Relaxed structures: P63/mmc Re(10-10) on F-43m BP(110)

6 cells of Re(10-10) on 5 of BP(110), with [0001] along [001]; the film is strained by +1.8% and −3.0% in the plane and +0.6% along its normal. The learned potential PET-MAD placed the film on the substrate, for up to three pairs of terminations. DFT then relaxed up to 6 Å on each side of the interface, with the rest of the substrate held and the rest of the film rigid, and the same atoms of each slab alone.

The interface (B70P70Re60), relaxed in r2SCAN+rVV10:
200
Lattice="0 4.527 0 -16.0052 0 0 0 0 46.08" pbc="T T F"
P -12.804 1.087 6.705
P -9.603 1.087 6.705
P -6.402 1.087 6.705
P -3.201 1.087 6.705
P 0 1.087 6.705
B -14.404 2.029 7.176
B -11.203 2.029 7.176
B -8.002 2.029 7.176
B -4.801 2.029 7.176
B -1.599 2.029 7.176
B -12.804 0.004 8.424
B -9.603 0.004 8.424
B -6.402 0.004 8.424
B -3.201 0.004 8.424
B 0 0.004 8.424
P -14.405 3.427 8.446
P -11.204 3.427 8.446
P -8.002 3.427 8.446
P -4.801 3.427 8.446
P -1.6 3.427 8.446
P -12.803 1.128 10.044
P -9.602 1.128 10.044
P -6.401 1.128 10.044
P -3.2 1.128 10.044
P 0.001 1.128 10.044
B -14.404 2.262 10.057
B -11.203 2.262 10.057
B -8.002 2.262 10.057
B -4.801 2.262 10.057
B -1.599 2.262 10.057
B -12.804 0 11.65
B -9.603 0 11.65
B -6.402 0 11.65
B -3.201 0 11.65
B 0 0 11.65
P -14.405 3.395 11.65
P -11.204 3.395 11.65
P -8.003 3.395 11.65
P -4.802 3.395 11.65
P -1.601 3.395 11.65
P -12.804 1.132 13.251
P -9.603 1.132 13.251
P -6.402 1.132 13.251
P -3.201 1.132 13.251
P 0 1.132 13.251
B -14.405 2.264 13.251
B -11.204 2.264 13.251
B -8.003 2.264 13.251
B -4.802 2.264 13.251
B -1.601 2.264 13.251
B -12.804 0 14.851
B -9.603 0 14.851
B -6.402 0 14.851
B -3.201 0 14.851
B 0 0 14.851
P -14.405 3.395 14.851
P -11.204 3.395 14.851
P -8.003 3.395 14.851
P -4.802 3.395 14.851
P -1.601 3.395 14.851
P -12.804 1.132 16.452
P -9.603 1.132 16.452
P -6.402 1.132 16.452
P -3.201 1.132 16.452
P 0 1.132 16.452
B -14.405 2.264 16.452
B -11.204 2.264 16.452
B -8.003 2.264 16.452
B -4.802 2.264 16.452
B -1.601 2.264 16.452
B -12.804 0 18.052
B -9.603 0 18.052
B -6.402 0 18.052
B -3.201 0 18.052
B 0 0 18.052
P -14.405 3.395 18.052
P -11.204 3.395 18.052
P -8.003 3.395 18.052
P -4.802 3.395 18.052
P -1.601 3.395 18.052
P -12.804 1.132 19.653
P -9.603 1.132 19.653
P -6.402 1.132 19.653
P -3.201 1.132 19.653
P 0 1.132 19.653
B -14.405 2.264 19.653
B -11.204 2.264 19.653
B -8.003 2.264 19.653
B -4.802 2.264 19.653
B -1.601 2.264 19.653
B -12.804 0 21.253
B -9.603 0 21.253
B -6.402 0 21.253
B -3.201 0 21.253
B 0 0 21.253
P -14.405 3.395 21.253
P -11.204 3.395 21.253
P -8.003 3.395 21.253
P -4.802 3.395 21.253
P -1.601 3.395 21.253
P -6.404 1.149 22.849
P -3.201 1.149 22.849
B -14.404 2.249 22.849
B -11.205 2.25 22.85
B -4.803 2.279 22.848
P -12.804 1.113 22.881
P -9.605 1.125 22.865
P 0.001 1.125 22.865
B -8.005 2.268 22.853
B -1.6 2.267 22.852
P -4.802 3.447 24.433
P -1.606 3.413 24.45
B -6.401 0.038 24.452
B -3.202 0.037 24.452
P -14.404 3.347 24.462
P -11.205 3.349 24.464
P -7.997 3.415 24.451
B -12.805 4.466 24.493
B -9.602 4.509 24.472
B -0.001 4.507 24.472
P -6.382 1.206 26.045
P -3.219 1.203 26.045
B -14.392 2.158 26.022
B -11.216 2.16 26.024
B -8.002 2.287 26.034
B -4.8 2.342 26.014
B -1.599 2.285 26.033
P -9.572 1.111 26.088
P -0.03 1.109 26.089
P -12.803 1.009 26.152
B -9.597 0.03 27.743
B -0.005 0.024 27.745
B -6.378 0.201 27.704
B -3.223 0.197 27.704
P -14.519 3.203 27.659
P -11.087 3.208 27.66
P -7.906 3.436 27.702
P -1.698 3.43 27.7
P -4.802 3.507 27.704
B -12.805 4.334 27.917
Re -15.474 1.647 29.301
Re -10.149 1.646 29.302
Re -7.495 1.629 29.3
Re -4.808 1.61 29.252
Re -2.122 1.629 29.301
Re -12.811 1.611 29.354
Re -8.84 3.927 30.033
Re -6.148 3.854 30.048
Re -3.47 3.856 30.048
Re -0.777 3.93 30.033
Re -14.119 3.974 30.074
Re -11.503 3.972 30.074
Re -14.147 1.626 31.634
Re -11.476 1.626 31.636
Re -6.139 1.66 31.584
Re -3.478 1.66 31.586
Re -8.811 1.655 31.659
Re -0.807 1.654 31.66
Re -15.489 3.917 32.432
Re -12.812 3.94 32.425
Re -10.135 3.916 32.433
Re -7.477 3.902 32.413
Re -4.809 3.887 32.399
Re -2.141 3.903 32.414
Re -15.482 1.641 34.035
Re -10.141 1.642 34.036
Re -7.465 1.649 34.02
Re -4.809 1.64 33.999
Re -2.153 1.649 34.021
Re -12.812 1.651 34.016
Re -14.145 3.908 34.834
Re -11.478 3.908 34.834
Re -8.81 3.908 34.834
Re -6.143 3.908 34.834
Re -3.475 3.908 34.834
Re -0.808 3.908 34.834
Re -14.146 1.643 36.44
Re -11.479 1.643 36.44
Re -8.811 1.643 36.44
Re -6.144 1.643 36.44
Re -3.476 1.643 36.44
Re -0.809 1.643 36.44
Re -15.481 3.905 37.253
Re -12.813 3.905 37.253
Re -10.146 3.905 37.253
Re -7.478 3.905 37.253
Re -4.811 3.905 37.253
Re -2.143 3.905 37.253
Re -15.48 1.644 38.843
Re -12.812 1.644 38.843
Re -10.145 1.644 38.843
Re -7.477 1.644 38.843
Re -4.81 1.644 38.843
Re -2.142 1.644 38.843
Re -14.145 3.906 39.503
Re -11.478 3.906 39.503
Re -8.81 3.906 39.503
Re -6.143 3.906 39.503
Re -3.475 3.906 39.503
Re -0.808 3.906 39.503

The strained slab of P63/mmc Re(10-10) alone (Re60), relaxed in r2SCAN+rVV10:
60
Lattice="0 4.527 0 -16.0052 0 0 0 0 24" pbc="T T F"
Re -15.495 1.695 6.898
Re -12.827 1.695 6.898
Re -10.159 1.695 6.898
Re -7.492 1.695 6.898
Re -4.824 1.695 6.898
Re -2.157 1.695 6.898
Re -14.162 3.959 7.589
Re -11.494 3.959 7.589
Re -8.827 3.959 7.589
Re -6.159 3.959 7.589
Re -3.491 3.959 7.589
Re -0.824 3.959 7.589
Re -14.162 1.695 9.16
Re -11.494 1.695 9.16
Re -8.827 1.694 9.16
Re -6.159 1.695 9.16
Re -3.492 1.695 9.16
Re -0.824 1.694 9.16
Re -15.495 3.959 9.993
Re -12.828 3.959 9.993
Re -10.16 3.959 9.992
Re -7.493 3.959 9.993
Re -4.825 3.959 9.993
Re -2.158 3.959 9.992
Re -15.495 1.695 11.584
Re -12.828 1.695 11.584
Re -10.16 1.695 11.584
Re -7.493 1.695 11.584
Re -4.825 1.695 11.585
Re -2.158 1.695 11.584
Re -14.161 3.959 12.396
Re -11.494 3.959 12.396
Re -8.826 3.959 12.396
Re -6.159 3.959 12.396
Re -3.491 3.959 12.396
Re -0.824 3.959 12.396
Re -14.162 1.694 14.001
Re -11.495 1.694 14.001
Re -8.827 1.694 14.001
Re -6.16 1.694 14.001
Re -3.492 1.694 14.001
Re -0.825 1.694 14.001
Re -15.497 3.957 14.814
Re -12.829 3.957 14.814
Re -10.162 3.957 14.814
Re -7.494 3.957 14.814
Re -4.827 3.957 14.814
Re -2.159 3.957 14.814
Re -15.496 1.695 16.405
Re -12.828 1.695 16.405
Re -10.161 1.695 16.405
Re -7.493 1.695 16.405
Re -4.826 1.695 16.405
Re -2.158 1.695 16.405
Re -14.161 3.957 17.065
Re -11.494 3.957 17.065
Re -8.826 3.957 17.065
Re -6.159 3.957 17.065
Re -3.491 3.957 17.065
Re -0.824 3.957 17.065
